Relaxed structures from a DFT study of an O vacancy near the interface of Al2O3 on 4H-SiC(0001)

They can include metastable forms and reference structures, such as a clean host or a free molecule. Learned potentials proposed many of the starting structures, and made any amorphous part.

A periodic cell (Al50C75H4O80Si75), relaxed in r2SCAN:
284
Lattice="11.0974 0 0 -0.4268 11.0892 0 0.2194 0.2714 24.2736" pbc="T T T"
C 8.165 0.782 0.119
C 10.313 3.065 0.218
C 7.301 3.732 0.21
C 4.268 4.423 0.173
C 6.472 6.641 0.22
C 0.426 8.193 0.204
C 5.573 9.614 0.176
C 0.045 0.076 0.291
C 5.161 1.501 0.312
C 3.416 7.498 0.275
C 8.665 8.899 0.255
C 2.575 10.461 0.284
C 2.2 2.321 0.375
C 1.279 5.221 0.377
C 9.447 5.964 0.424
Si 6.472 0.25 0.802
Si 8.593 2.506 0.79
Si 5.595 3.254 0.84
Si 4.727 6.174 0.763
Si 6.879 8.385 0.788
Si 0.445 1.825 0.883
Si 7.717 5.434 0.901
Si 1.69 7.001 0.867
Si 3.911 9.191 0.899
Si 0.86 9.882 0.884
Si 8.987 10.668 0.854
Si 3.478 1.057 0.982
Si 2.625 4.04 1.001
Si 9.901 7.684 0.985
Si 10.691 4.725 1.052
C 6.456 0.28 2.723
C 8.586 2.505 2.724
C 5.59 3.252 2.748
C 4.723 6.208 2.704
C 6.893 8.422 2.71
C 3.46 1.042 2.826
C 0.478 1.787 2.778
C 2.605 4.008 2.847
C 7.719 5.454 2.787
C 1.737 6.951 2.774
C 9.868 7.69 2.84
C 3.877 9.188 2.774
C 0.9 9.909 2.776
C 9.009 10.651 2.753
C 10.704 4.724 2.882
Si 1.743 0.542 3.419
Si 9.855 1.286 3.396
Si 6.879 2.011 3.366
Si 3.9 2.772 3.436
Si 8.982 4.217 3.434
Si 6.005 4.979 3.388
Si 3.034 5.743 3.416
Si 8.147 7.187 3.406
Si 5.173 7.93 3.358
Si 2.173 8.675 3.411
Si 10.285 9.425 3.419
Si 7.303 10.146 3.378
Si 4.331 10.894 3.413
Si 0.897 3.495 3.462
Si 0.046 6.462 3.461
C 1.747 0.539 5.309
C 9.857 1.284 5.298
C 6.87 2.011 5.277
C 3.89 2.76 5.319
C 0.899 3.492 5.337
C 8.993 4.226 5.321
C 6.008 4.978 5.288
C 3.032 5.725 5.309
C 0.044 6.455 5.336
C 8.145 7.193 5.299
C 5.165 7.931 5.27
C 2.175 8.671 5.304
C 10.285 9.423 5.308
C 7.297 10.145 5.28
C 4.315 10.889 5.301
Si 6.448 0.286 5.921
Si 3.459 1.03 5.932
Si 0.468 1.766 5.942
Si 8.566 2.502 5.935
Si 5.602 3.251 5.925
Si 2.61 3.994 5.941
Si 10.706 4.724 5.948
Si 7.716 5.469 5.927
Si 4.741 6.212 5.926
Si 1.751 6.948 5.945
Si 9.853 7.694 5.932
Si 6.866 8.424 5.922
Si 3.887 9.162 5.924
Si 0.896 9.901 5.935
Si 8.997 10.648 5.927
C 6.435 0.279 7.807
C 3.458 1.029 7.816
C 0.471 1.763 7.826
C 8.56 2.501 7.826
C 5.604 3.251 7.813
C 2.609 3.986 7.826
C 10.708 4.721 7.83
C 7.726 5.474 7.809
C 4.741 6.208 7.816
C 1.749 6.935 7.827
C 9.854 7.694 7.809
C 6.862 8.422 7.81
C 3.879 9.16 7.819
C 0.898 9.892 7.819
C 8.992 10.648 7.814
Si 5.174 1.519 8.446
Si 10.271 2.987 8.446
Si 4.321 4.479 8.445
Si 9.43 5.974 8.449
Si 8.566 8.92 8.446
Si 10.709 11.119 8.441
Si 8.117 0.772 8.469
Si 2.184 2.259 8.454
Si 7.304 3.764 8.46
Si 1.323 5.209 8.459
Si 6.451 6.696 8.462
Si 3.455 7.432 8.452
Si 0.464 8.164 8.454
Si 5.587 9.649 8.471
Si 2.602 10.398 8.455
C 5.165 1.536 10.317
C 10.257 2.976 10.329
C 4.32 4.471 10.342
C 9.449 5.99 10.322
C 3.439 7.415 10.347
C 8.559 8.927 10.326
C 10.712 11.105 10.324
C 8.09 0.767 10.372
C 2.185 2.264 10.371
C 7.312 3.786 10.374
C 1.323 5.189 10.362
C 6.458 6.684 10.354
C 0.472 8.15 10.351
C 5.564 9.62 10.366
C 2.6 10.407 10.363
Si 0.459 1.749 10.91
Si 8.536 2.491 10.909
Si 5.615 3.248 10.923
Si 10.688 4.718 10.943
Si 3.861 9.129 10.945
Si 8.976 10.651 10.918
Si 3.485 1.053 10.959
Si 2.617 3.988 10.952
Si 7.782 5.525 11.041
Si 4.752 6.201 10.95
Si 1.738 6.901 10.967
Si 9.846 7.715 10.967
Si 6.856 8.408 11.001
Si 0.892 9.873 10.951
Si 6.344 0.248 11.148
H 0.48 1.701 12.387
H 4.712 6.179 12.443
O 10.616 4.685 12.531
O 3.655 1.137 12.648
O 8.43 2.494 12.577
O 5.62 3.192 12.604
O 2.774 4.007 12.637
O 1.819 6.853 12.634
O 9.739 7.901 12.623
O 6.899 8.282 12.605
O 3.706 9.183 12.605
O 0.867 9.686 12.6
O 9.07 10.742 12.555
O 8.023 5.685 12.68
Al 4.219 10.766 13.412
Al 4.012 2.909 13.572
Al 8.12 7.45 13.562
Al 9.563 1.086 13.734
Al 9.368 4.175 13.654
Al 1.996 8.481 13.666
Al 10.166 9.463 13.688
Al 6.927 2.49 13.802
Al 2.551 5.438 13.921
O 10.313 2.663 14.147
O 10.485 11.162 14.406
O 7.917 1.049 14.542
O 5.178 1.995 14.64
O 7.766 3.83 14.631
O 8.695 8.944 14.616
O 2.714 10.155 14.575
O 3.94 4.414 14.73
O 2.873 7.1 14.725
O 0.464 8.773 14.776
O 2.051 1.718 14.856
Al 1.103 11.088 14.855
Al 0.709 2.831 15.047
O 1.27 4.577 14.962
O 9.777 5.298 15.047
O 5.169 10.452 15.051
O 7.618 6.858 15.242
Al 7.969 5.194 15.75
Al 6.675 11.195 15.742
Al 0.15 5.526 15.981
Al 3.837 9.63 16.027
Al 4.745 1.424 16.242
Al 8.148 8.416 16.219
Al 4.45 4.431 16.418
Al 2.848 7.188 16.483
O 10.973 2.413 16.63
O 0.987 6.917 16.643
Al 0.377 8.643 16.603
O 0.603 10.707 16.602
O 6.237 4.411 16.769
O 4.545 8.024 16.805
O 2.326 8.912 16.832
O 6.41 1.399 16.875
O 7.356 10.041 16.88
O 3.499 11.139 16.984
O 4.058 2.808 17.138
O 9.703 8.485 17.151
O 8.906 5.097 17.324
O 3.262 5.564 17.27
Al 0.25 0.967 17.558
O 0.356 4.725 17.634
Al 6.856 2.966 17.689
Al 10.05 3.591 17.749
O 7.295 7.467 17.715
Al 1.947 10.47 17.831
O 8.539 2.647 18.078
Al 5.628 7.793 18.198
O 1.869 1.124 18.36
Al 1.884 5.197 18.413
Al 8.651 6.509 18.366
O 9.671 11.24 18.535
Al 3.29 2.148 18.586
O 0.587 9.087 18.604
Al 7.119 10.33 18.67
O 5.545 9.496 18.882
Al 9.906 9.104 18.978
O 10.643 2.628 19.226
O 2.385 3.583 19.208
O 2.701 10.019 19.334
Al 9.156 1.476 19.392
O 6.166 3.471 19.355
O 9.829 7.265 19.428
O 7.374 0.83 19.538
O 4.61 1.2 19.465
O 5.358 6.472 19.51
O 8.186 9.321 19.6
O 1.693 6.458 19.684
Al 4.312 10.479 19.673
O 8.136 5.528 19.762
Al 1.784 8.44 19.822
Al 6.476 5.13 19.938
Al 1.017 2.854 20.113
Al 5.924 2.058 20.45
O 3.386 8.149 20.596
Al 9.434 6.299 20.925
O 10.204 9.716 20.937
O 1.52 1.375 21.032
Al 4.422 6.903 21.057
O 9.619 1.175 21.195
O 0.674 4.194 21.184
Al 1.504 5.825 21.43
Al 8.516 9.195 21.399
O 4.513 10.341 21.437
Al 11.156 0.273 21.484
O 1.365 9.1 21.512
O 4.42 2.562 21.597
O 3.42 5.479 21.598
O 11.022 6.853 21.738
O 8.278 7.407 21.708
O 7.205 2.345 21.788
O 6.446 5.153 21.776
O 5.726 7.888 21.853
O 9.247 4.697 22.013
Al 3.024 9.337 22.041
O 7.269 10.37 21.96
Al 2.984 1.443 22.124
Al 8.262 0.95 22.379
Al 7.655 3.962 22.518
Al -0.003 8.53 22.53
Al 5.755 9.608 22.484
Al 3.933 4.069 22.614
Al 6.881 6.792 22.567
Al 10.841 4.204 22.734
O 2.75 10.961 23.032
O 0.386 0.353 23.138
O 3.507 8.035 23.118
O 9.366 9.153 23.111
O 2.598 2.818 23.172
O 1.226 5.255 23.219
H 5.355 1.764 23.491
H 9.718 6.284 23.61

A periodic cell (Al50C75H4O80Si75, charge +1, net moment 1 μB), relaxed in r2SCAN:
284
Lattice="11.0974 0 0 -0.4268 11.0892 0 0.2194 0.2714 24.2736" pbc="T T T"
C 8.174 0.781 0.119
C 10.319 3.063 0.221
C 7.308 3.728 0.211
C 4.277 4.42 0.171
C 6.481 6.638 0.22
C 0.435 8.187 0.209
C 5.583 9.611 0.173
C 0.053 0.073 0.289
C 5.17 1.499 0.308
C 3.425 7.492 0.268
C 8.676 8.896 0.251
C 2.583 10.457 0.281
C 2.208 2.319 0.374
C 1.287 5.217 0.375
C 9.456 5.96 0.424
Si 6.481 0.248 0.799
Si 8.601 2.504 0.79
Si 5.603 3.252 0.838
Si 4.736 6.17 0.761
Si 6.888 8.382 0.783
Si 8.996 10.665 0.849
Si 0.454 1.823 0.88
Si 7.726 5.431 0.9
Si 1.702 6.995 0.866
Si 3.921 9.187 0.893
Si 0.869 9.879 0.88
Si 3.488 1.054 0.977
Si 2.635 4.037 0.999
Si 9.91 7.68 0.986
Si 10.702 4.722 1.053
C 6.469 0.279 2.72
C 8.599 2.505 2.723
C 5.602 3.252 2.747
C 4.736 6.207 2.703
C 6.907 8.42 2.708
C 9.023 10.649 2.749
C 3.474 1.041 2.822
C 0.492 1.787 2.775
C 2.619 4.008 2.846
C 7.731 5.454 2.787
C 1.752 6.949 2.773
C 9.881 7.688 2.839
C 3.892 9.184 2.77
C 0.915 9.907 2.771
C 10.719 4.724 2.883
Si 1.757 0.54 3.411
Si 9.869 1.286 3.386
Si 6.892 2.011 3.36
Si 3.914 2.771 3.432
Si 8.997 4.219 3.429
Si 6.018 4.978 3.387
Si 3.05 5.742 3.415
Si 8.161 7.186 3.403
Si 5.187 7.927 3.354
Si 2.189 8.673 3.405
Si 10.3 9.423 3.41
Si 7.317 10.143 3.37
Si 4.345 10.891 3.405
Si 0.913 3.495 3.458
Si 0.063 6.462 3.458
C 1.766 0.538 5.301
C 9.875 1.285 5.288
C 6.887 2.014 5.273
C 3.908 2.76 5.317
C 0.921 3.494 5.335
C 9.014 4.232 5.316
C 6.025 4.98 5.292
C 3.052 5.726 5.312
C 0.067 6.458 5.335
C 8.164 7.193 5.298
C 5.183 7.927 5.271
C 2.196 8.67 5.301
C 10.305 9.42 5.297
C 7.315 10.143 5.274
C 4.332 10.887 5.295
Si 6.465 0.287 5.902
Si 3.477 1.029 5.92
Si 0.487 1.766 5.926
Si 8.587 2.51 5.916
Si 5.618 3.254 5.92
Si 2.632 3.996 5.939
Si 10.729 4.729 5.939
Si 7.735 5.47 5.924
Si 4.757 6.211 5.934
Si 1.775 6.951 5.947
Si 9.874 7.694 5.924
Si 6.885 8.422 5.914
Si 3.907 9.159 5.916
Si 0.916 9.9 5.923
Si 9.021 10.646 5.905
C 6.46 0.282 7.794
C 3.477 1.028 7.809
C 0.493 1.763 7.81
C 8.587 2.514 7.808
C 5.623 3.256 7.816
C 2.636 3.991 7.829
C 10.737 4.731 7.822
C 7.748 5.475 7.811
C 4.761 6.207 7.838
C 1.779 6.943 7.836
C 9.878 7.695 7.804
C 6.884 8.42 7.81
C 3.903 9.159 7.816
C 0.919 9.89 7.808
C 9.023 10.643 7.791
Si 8.164 0.779 8.402
Si 5.191 1.527 8.417
Si 2.202 2.265 8.436
Si 10.305 2.998 8.419
Si 9.455 5.977 8.441
Si 8.591 8.919 8.432
Si 5.608 9.646 8.446
Si 2.62 10.39 8.44
Si 10.738 11.12 8.423
Si 7.321 3.767 8.455
Si 4.344 4.476 8.472
Si 1.353 5.216 8.457
Si 6.473 6.693 8.467
Si 3.483 7.441 8.476
Si 0.487 8.166 8.452
C 8.16 0.782 10.295
C 5.182 1.533 10.309
C 2.204 2.266 10.345
C 10.3 2.994 10.301
C 9.477 5.994 10.318
C 8.584 8.928 10.314
C 2.614 10.397 10.34
C 10.741 11.107 10.312
C 7.331 3.783 10.377
C 4.348 4.458 10.396
C 1.362 5.201 10.36
C 6.484 6.683 10.364
C 3.479 7.444 10.393
C 0.493 8.154 10.354
C 5.598 9.632 10.369
Si 8.59 2.508 10.845
Si 6.448 0.281 10.885
Si 3.479 1.031 10.905
Si 0.482 1.754 10.887
Si 10.729 4.733 10.929
Si 9.015 10.646 10.888
Si 5.644 3.227 10.998
Si 2.63 3.979 10.971
Si 7.815 5.522 11.033
Si 4.779 6.203 10.984
Si 1.767 6.915 10.976
Si 9.868 7.718 10.967
Si 6.89 8.405 10.997
Si 3.888 9.18 11.002
Si 0.914 9.872 10.953
H 0.476 1.719 12.369
O 8.51 2.444 12.507
O 10.675 4.707 12.52
H 4.747 6.181 12.48
O 9.067 10.751 12.527
O 3.552 1.082 12.573
O 1.82 6.869 12.648
O 9.741 7.915 12.626
O 6.914 8.281 12.598
O 0.872 9.691 12.61
O 5.706 3.042 12.657
O 2.682 3.957 12.664
O 8.08 5.666 12.68
O 3.761 9.349 12.652
Al 9.399 4.311 13.643
Al 8.123 7.468 13.573
Al 9.547 1.124 13.675
Al 7.097 2.567 13.665
Al 1.928 8.464 13.708
Al 10.132 9.482 13.685
Al 3.986 10.905 13.667
Al 3.519 2.65 13.774
Al 2.52 5.408 13.941
O 10.245 2.72 14.152
O 7.838 1.054 14.447
O 10.444 11.201 14.397
O 4.693 1.547 14.619
O 7.798 3.869 14.604
O 8.67 8.966 14.616
O 1.99 1.807 14.685
O 2.625 10.175 14.659
O 3.828 4.266 14.782
O 2.841 7.076 14.753
O 0.416 8.79 14.797
Al 1.036 11.105 14.87
Al 0.622 2.882 15.043
O 1.211 4.598 14.981
O 9.761 5.397 15.042
O 5.167 10.318 15.074
O 7.58 6.879 15.233
Al 6.64 11.175 15.687
Al 7.933 5.221 15.751
Al 0.112 5.554 16.018
Al 3.854 9.568 16.104
Al 8.122 8.433 16.223
Al 4.7 1.368 16.34
Al 4.404 4.4 16.441
Al 2.816 7.164 16.517
O 10.975 2.416 16.623
Al 0.352 8.643 16.631
O 0.602 10.765 16.61
O 6.209 4.399 16.734
O 0.959 6.925 16.672
O 6.404 1.443 16.779
O 4.514 7.966 16.851
O 2.305 8.896 16.852
O 7.342 10.066 16.866
O 3.527 11.064 17.074
O 4.041 2.781 17.184
O 9.679 8.492 17.152
O 8.886 5.097 17.309
O 3.224 5.534 17.284
Al 0.243 1.003 17.617
Al 6.85 2.973 17.677
O 0.325 4.73 17.657
O 7.28 7.467 17.713
Al 10.033 3.588 17.755
Al 1.925 10.46 17.861
O 8.531 2.644 18.077
Al 5.617 7.769 18.231
O 1.879 1.127 18.378
Al 1.858 5.188 18.443
Al 8.643 6.516 18.367
O 9.657 11.221 18.535
O 0.571 9.099 18.595
Al 3.282 2.156 18.655
Al 7.1 10.319 18.661
O 5.525 9.486 18.873
Al 9.887 9.125 18.987
O 10.662 2.576 19.188
O 2.364 3.587 19.238
O 6.161 3.467 19.343
Al 9.137 1.453 19.392
O 9.823 7.27 19.426
O 2.665 10.026 19.378
O 7.358 0.826 19.512
O 4.612 1.191 19.474
O 5.352 6.458 19.527
O 8.162 9.313 19.598
O 1.671 6.459 19.693
Al 4.293 10.465 19.676
O 8.135 5.521 19.753
Al 1.764 8.432 19.834
Al 6.475 5.122 19.95
Al 0.996 2.849 20.136
Al 5.923 2.055 20.452
O 3.38 8.142 20.586
Al 9.43 6.297 20.924
O 10.193 9.724 20.913
O 1.516 1.373 21.037
Al 4.412 6.902 21.08
O 9.615 1.18 21.188
O 0.641 4.197 21.181
Al 1.495 5.821 21.441
Al 8.514 9.192 21.398
O 4.513 10.331 21.436
Al 11.15 0.267 21.485
O 1.353 9.082 21.523
O 4.417 2.561 21.588
O 3.409 5.472 21.599
O 11.012 6.844 21.744
O 8.274 7.405 21.703
O 7.205 2.34 21.781
O 6.444 5.146 21.781
O 5.727 7.886 21.854
O 9.236 4.697 22.014
Al 3.019 9.332 22.038
O 7.272 10.372 21.957
Al 2.982 1.438 22.129
Al 8.265 0.949 22.383
Al 7.652 3.957 22.523
Al -0.001 8.508 22.549
Al 5.759 9.606 22.482
Al 3.935 4.066 22.614
Al 6.883 6.788 22.567
Al 10.826 4.21 22.742
O 2.75 10.955 23.028
O 0.385 0.356 23.136
O 3.508 8.021 23.108
O 9.376 9.148 23.104
O 2.603 2.817 23.171
O 1.225 5.25 23.219
H 5.366 1.763 23.488
H 9.724 6.281 23.61

A periodic cell (Al50C75H4O80Si75, charge +2), relaxed in r2SCAN:
284
Lattice="11.0974 0 0 -0.4268 11.0892 0 0.2194 0.2714 24.2736" pbc="T T T"
C 8.172 0.78 0.121
C 10.319 3.06 0.218
C 7.309 3.728 0.208
C 4.276 4.419 0.169
C 6.478 6.638 0.22
C 0.436 8.187 0.21
C 5.58 9.611 0.174
C 0.052 0.073 0.291
C 5.17 1.498 0.309
C 3.422 7.493 0.268
C 8.675 8.896 0.251
C 2.581 10.458 0.285
C 2.207 2.318 0.374
C 1.286 5.214 0.368
C 9.457 5.96 0.421
Si 6.481 0.247 0.795
Si 8.602 2.503 0.783
Si 5.604 3.252 0.831
Si 4.735 6.169 0.754
Si 6.888 8.383 0.776
Si 8.996 10.665 0.846
Si 0.454 1.823 0.877
Si 7.727 5.431 0.89
Si 1.701 6.993 0.86
Si 3.919 9.188 0.891
Si 0.869 9.879 0.879
Si 3.488 1.054 0.976
Si 2.635 4.036 0.994
Si 10.703 4.72 1.045
Si 9.911 7.679 0.981
C 6.474 0.279 2.721
C 8.606 2.504 2.722
C 5.607 3.251 2.745
C 4.739 6.206 2.7
C 6.913 8.421 2.705
C 3.478 1.04 2.824
C 0.498 1.786 2.776
C 2.624 4.007 2.844
C 7.737 5.453 2.78
C 1.757 6.947 2.771
C 9.888 7.686 2.837
C 3.895 9.184 2.77
C 0.92 9.907 2.773
C 9.03 10.649 2.75
C 10.725 4.722 2.878
Si 5.193 7.927 3.342
Si 1.763 0.54 3.409
Si 9.879 1.286 3.381
Si 6.899 2.011 3.35
Si 3.92 2.772 3.424
Si 9.004 4.219 3.417
Si 6.025 4.979 3.373
Si 3.054 5.74 3.407
Si 8.168 7.185 3.39
Si 2.193 8.671 3.398
Si 10.308 9.42 3.404
Si 7.324 10.144 3.361
Si 4.351 10.891 3.399
Si 0.918 3.493 3.453
Si 0.069 6.458 3.451
C 1.776 0.536 5.307
C 9.891 1.284 5.289
C 6.901 2.015 5.272
C 3.919 2.759 5.315
C 0.929 3.491 5.336
C 9.027 4.233 5.308
C 6.038 4.981 5.281
C 3.061 5.723 5.309
C 0.076 6.453 5.333
C 8.178 7.192 5.288
C 5.194 7.929 5.261
C 2.204 8.667 5.299
C 10.32 9.416 5.295
C 7.329 10.144 5.274
C 4.344 10.888 5.299
Si 6.48 0.288 5.884
Si 3.485 1.031 5.911
Si 0.501 1.767 5.933
Si 8.607 2.514 5.899
Si 5.631 3.258 5.899
Si 2.639 3.993 5.933
Si 10.74 4.725 5.938
Si 7.749 5.471 5.907
Si 4.768 6.212 5.913
Si 1.783 6.945 5.938
Si 9.888 7.69 5.914
Si 6.9 8.417 5.89
Si 3.913 9.155 5.899
Si 0.929 9.897 5.921
Si 9.042 10.643 5.891
C 6.483 0.286 7.812
C 3.49 1.027 7.812
C 0.514 1.763 7.832
C 8.615 2.522 7.795
C 5.642 3.265 7.801
C 2.647 3.985 7.83
C 10.749 4.725 7.83
C 7.767 5.476 7.797
C 4.776 6.211 7.814
C 1.787 6.936 7.832
C 9.895 7.692 7.799
C 6.908 8.412 7.788
C 3.911 9.154 7.808
C 0.94 9.887 7.816
C 9.054 10.638 7.782
Si 8.227 0.793 8.353
Si 5.189 1.552 8.371
Si 10.324 2.997 8.441
Si 7.35 3.772 8.435
Si 4.353 4.489 8.438
Si 9.472 5.976 8.44
Si 6.489 6.687 8.444
Si 8.613 8.914 8.42
Si 5.623 9.611 8.382
Si 2.635 10.392 8.446
Si -0.332 11.117 8.435
Si 2.223 2.263 8.458
Si 1.363 5.21 8.458
Si 3.49 7.428 8.456
Si 0.501 8.161 8.451
C 8.212 0.792 10.263
C 5.219 1.548 10.304
C 10.311 2.979 10.338
C 4.365 4.473 10.343
C 9.491 5.993 10.319
C 6.5 6.69 10.336
C 8.603 8.927 10.302
C 5.625 9.627 10.327
C 10.766 11.099 10.331
Si 6.499 0.277 10.431
C 2.252 2.252 10.393
C 7.362 3.793 10.356
C 1.372 5.189 10.367
C 3.49 7.433 10.369
C 0.506 8.145 10.354
C 2.641 10.398 10.362
Si 0.511 1.744 10.926
Si 8.587 2.515 10.897
Si 5.676 3.283 10.914
Si 10.734 4.728 10.949
Si 9.04 10.632 10.89
Si 3.535 1.015 10.966
Si 2.663 3.989 10.961
Si 7.827 5.535 11.028
Si 4.8 6.21 10.957
Si 1.775 6.906 10.974
Si 9.879 7.714 10.976
Si 6.92 8.4 10.978
Si 3.914 9.156 10.951
Si 0.93 9.851 10.973
H 0.527 1.691 12.403
H 4.777 6.176 12.449
O 8.383 2.397 12.542
O 10.648 4.713 12.536
O 9.014 10.75 12.521
O 3.807 1.054 12.645
O 5.663 3.201 12.592
O 1.793 6.845 12.647
O 9.715 7.919 12.631
O 6.897 8.287 12.575
O 3.911 9.273 12.583
O 0.89 9.644 12.62
O 2.816 4.019 12.652
O 8.043 5.681 12.671
Al 4.102 3.059 13.604
Al 8.073 7.435 13.574
Al 3.864 10.682 13.593
Al 9.492 1.114 13.7
Al 9.4 4.265 13.683
Al 10.031 9.468 13.725
Al 6.938 2.545 13.847
Al 1.743 8.372 13.78
Al 2.5 5.439 13.962
O 10.271 2.683 14.113
O 10.378 11.154 14.402
O 7.822 1.03 14.497
O 7.796 3.863 14.623
O 8.571 8.95 14.618
O 2.542 10.056 14.62
O 5.185 2.104 14.676
O 1.973 1.671 14.848
O 3.943 4.498 14.756
O 2.741 7.1 14.773
O 0.289 8.737 14.83
Al 0.964 11.083 14.926
O 1.238 4.561 14.986
O 5.022 10.528 15.043
Al 0.657 2.818 15.052
O 9.771 5.361 15.059
O 7.557 6.841 15.234
Al 6.601 11.2 15.743
Al 7.932 5.202 15.79
Al 0.123 5.516 16.036
Al 3.77 9.618 16.119
Al 8.062 8.403 16.235
Al 4.708 1.448 16.25
Al 4.438 4.457 16.46
Al 2.779 7.19 16.538
O 10.899 2.414 16.611
O 0.503 10.717 16.645
O 0.929 6.918 16.698
Al 0.282 8.629 16.682
O 6.237 4.407 16.769
O 4.487 8.029 16.819
O 6.375 1.403 16.879
O 2.256 8.917 16.872
O 7.262 10.029 16.866
O 3.419 11.166 16.973
O 4.025 2.829 17.145
O 9.612 8.46 17.177
O 8.909 5.116 17.331
O 3.232 5.571 17.295
Al 0.174 1.017 17.629
Al 6.824 2.961 17.727
O 0.347 4.698 17.666
O 7.232 7.449 17.707
Al 10.02 3.592 17.768
Al 1.863 10.489 17.861
O 8.508 2.667 18.122
Al 5.579 7.791 18.226
O 1.827 1.142 18.366
Al 8.629 6.541 18.375
Al 1.867 5.183 18.455
O 9.583 11.213 18.533
Al 3.266 2.148 18.598
O 0.525 9.093 18.614
Al 7.07 10.329 18.677
O 5.487 9.503 18.871
Al 9.845 9.133 19.018
O 10.662 2.545 19.178
O 2.374 3.579 19.232
O 2.648 10.031 19.343
Al 9.107 1.46 19.416
O 6.125 3.477 19.365
O 9.803 7.28 19.449
O 7.33 0.83 19.54
O 4.581 1.197 19.459
O 5.317 6.475 19.523
O 8.112 9.298 19.611
O 1.667 6.462 19.695
Al 4.264 10.478 19.687
O 8.106 5.541 19.757
Al 1.739 8.443 19.837
Al 6.448 5.138 19.951
Al 1.002 2.836 20.119
Al 5.891 2.056 20.464
O 3.354 8.163 20.595
Al 9.413 6.299 20.933
O 10.158 9.739 20.903
O 1.507 1.365 21.037
Al 4.387 6.917 21.08
O 9.603 1.192 21.201
O 0.639 4.186 21.169
Al 1.485 5.815 21.437
Al 8.492 9.191 21.409
O 4.491 10.344 21.442
Al 11.137 0.27 21.491
O 1.328 9.113 21.521
O 4.406 2.554 21.598
O 3.399 5.477 21.602
O 11.009 6.846 21.747
O 8.265 7.406 21.724
O 7.188 2.344 21.788
O 6.426 5.151 21.784
O 5.711 7.893 21.853
O 9.231 4.694 22.009
Al 2.996 9.341 22.048
O 7.258 10.376 21.968
Al 2.968 1.439 22.13
Al 8.249 0.955 22.386
Al 7.642 3.961 22.515
Al 5.742 9.612 22.481
Al 3.929 4.068 22.609
Al 6.863 6.791 22.566
Al -0.007 8.505 22.554
Al 10.823 4.196 22.73
O 2.739 10.96 23.038
O 0.385 0.36 23.14
O 3.496 8.028 23.11
O 9.377 9.154 23.106
O 2.594 2.82 23.173
O 1.218 5.242 23.214
H 5.362 1.761 23.489
H 9.73 6.28 23.607
